Relaxed structures: Fm-3m SrS(100) on R-3m SrNiF6(11-20)

3 cells of SrS(100) on 2 of SrNiF6(11-20), with [001] along [1-102]; the film is strained by +3.3% and −4.6% in the plane and +0.3% along its normal. The learned potential PET-MAD placed the film on the substrate, for up to three pairs of terminations. DFT then relaxed up to 6 Å on each side of the interface, with the rest of the substrate held and the rest of the film rigid, and the same atoms of each slab alone.

The interface (72 F, 12 Ni, 18 S and 30 Sr atoms), relaxed in r2SCAN+rVV10:
132
Lattice="-1.4806 5.8058 0 -9.246 0 0 0 0 51.2" pbc="T T F"
F -5.859 0.705 6.702
F -1.236 0.705 6.702
F -9.523 5.128 6.719
F -4.9 5.128 6.719
Ni -6.937 0.008 7.906
Ni -2.314 0.008 7.906
F -7.752 1.595 7.902
F -3.129 1.595 7.902
F -7.602 4.227 7.875
F -2.979 4.227 7.875
Sr -5.367 2.912 8.109
Sr -0.744 2.912 8.109
F -5.825 0.639 9.171
F -1.202 0.639 9.171
F -9.503 5.171 9.187
F -4.88 5.171 9.187
F -8.801 2.3 10.325
F -4.178 2.3 10.325
F -6.566 3.526 10.317
F -1.943 3.526 10.317
Sr -4.629 0.003 11.514
Sr -0.006 0.003 11.514
F -6.929 1.299 11.539
F -2.306 1.299 11.539
Ni -7.677 2.907 11.556
Ni -3.054 2.907 11.556
F -8.422 4.515 11.553
F -3.8 4.515 11.553
F -8.809 2.296 12.776
F -4.186 2.296 12.776
F -6.541 3.51 12.776
F -1.918 3.51 12.776
F -5.8 0.607 13.842
F -1.177 0.607 13.842
F -9.549 5.199 13.842
F -4.926 5.199 13.842
Ni -6.934 0 15.07
Ni -2.311 0 15.07
F -7.67 1.619 15.07
F -3.047 1.619 15.07
Sr -5.363 2.903 15.07
Sr -0.74 2.903 15.07
F -7.68 4.187 15.07
F -3.057 4.187 15.07
F -5.8 0.607 16.297
F -1.177 0.607 16.297
F -9.549 5.199 16.297
F -4.926 5.199 16.297
F -8.809 2.296 17.363
F -4.186 2.296 17.363
F -6.541 3.51 17.363
F -1.918 3.51 17.363
Sr -4.623 0 18.591
Sr 0 0 18.591
F -6.939 1.284 18.591
F -2.316 1.284 18.591
Ni -7.675 2.903 18.591
Ni -3.052 2.903 18.591
F -8.41 4.521 18.591
F -3.787 4.521 18.591
F -8.809 2.296 19.818
F -4.186 2.296 19.818
F -6.541 3.51 19.818
F -1.918 3.51 19.818
F -5.8 0.607 20.885
F -1.177 0.607 20.885
F -9.549 5.199 20.885
F -4.926 5.199 20.885
Sr -0.778 2.91 21.989
Ni -2.314 0 22.108
F -3.089 1.603 22.147
Sr -5.368 2.895 22.078
F -7.612 4.185 22.115
F -3.037 4.2 22.111
Ni -8.396 5.791 22.117
F -7.719 1.591 22.209
F -1.169 0.669 23.336
F -5.818 0.648 23.394
F -9.463 5.088 23.361
F -4.912 5.129 23.357
F -1.871 3.381 24.349
F -4.241 2.312 24.639
F -6.826 3.491 24.838
Sr -1.48 5.671 25.311
Sr -4.567 0.005 25.392
Ni -2.957 2.888 25.746
F -8.826 2.253 25.839
F -3.693 4.529 25.799
F -2.243 1.214 25.852
F -8.348 4.717 26.474
Ni -7.456 3.093 26.562
F -6.568 1.51 26.672
F -1.699 3.503 26.857
F -6.048 4.072 27.137
F -3.874 2.3 27.25
F -9.264 0.345 27.593
Sr -1.672 1.675 28.541
S -8.021 2.867 28.816
Sr -8.757 5.741 28.752
Sr -4.994 3.583 29.181
S -4.407 0.656 29.354
S -2.219 4.397 29.59
S -7.26 0.008 32.18
Sr -4.42 0.908 32.235
S -1.583 1.943 32.216
Sr -8.029 2.901 32.158
S -5.19 3.802 32.239
Sr -2.326 4.863 32.324
S -4.433 0.96 35.236
Sr -1.598 1.928 35.236
S -8.009 2.895 35.236
Sr -5.173 3.863 35.236
S -2.338 4.831 35.236
Sr -8.749 5.798 35.236
Sr -4.433 0.96 38.257
S -1.598 1.928 38.257
Sr -8.009 2.895 38.257
S -5.173 3.863 38.257
Sr -2.338 4.831 38.257
S -8.749 5.798 38.257
S -4.431 0.963 41.262
Sr -1.594 1.931 41.279
S -8.006 2.898 41.262
Sr -5.17 3.866 41.279
S -2.336 4.834 41.262
Sr -8.745 5.802 41.279
Sr -4.432 0.96 44.222
Sr -8.007 2.896 44.222
Sr -2.337 4.831 44.222
S -1.597 1.928 44.271
S -5.172 3.863 44.271
S -8.748 5.798 44.271

The strained slab of Fm-3m SrS(100) alone (18 S and 18 Sr atoms), relaxed in r2SCAN+rVV10:
36
Lattice="-1.4806 5.8058 0 -9.246 0 0 0 0 28.8" pbc="T T F"
Sr -7.281 0.044 6.925
S -4.447 1.012 6.873
Sr -1.611 1.98 6.924
S -8.019 2.947 6.874
Sr -5.185 3.916 6.923
S -2.351 4.883 6.873
S -7.283 0.047 9.885
Sr -4.447 1.014 9.867
S -1.613 1.982 9.886
Sr -8.023 2.95 9.865
S -5.188 3.917 9.886
Sr -2.352 4.884 9.866
Sr -7.281 0.045 12.892
S -4.446 1.013 12.892
Sr -1.611 1.981 12.892
S -8.022 2.948 12.892
Sr -5.186 3.916 12.892
S -2.351 4.883 12.892
S -7.281 0.045 15.913
Sr -4.446 1.013 15.913
S -1.611 1.981 15.913
Sr -8.022 2.948 15.913
S -5.186 3.916 15.913
Sr -2.351 4.883 15.913
Sr -7.278 0.049 18.936
S -4.444 1.016 18.918
Sr -1.607 1.984 18.936
S -8.019 2.951 18.918
Sr -5.183 3.919 18.936
S -2.349 4.887 18.918
S -7.28 0.045 21.927
Sr -4.445 1.013 21.879
S -1.61 1.98 21.927
Sr -8.021 2.949 21.879
S -5.185 3.916 21.927
Sr -2.35 4.884 21.879
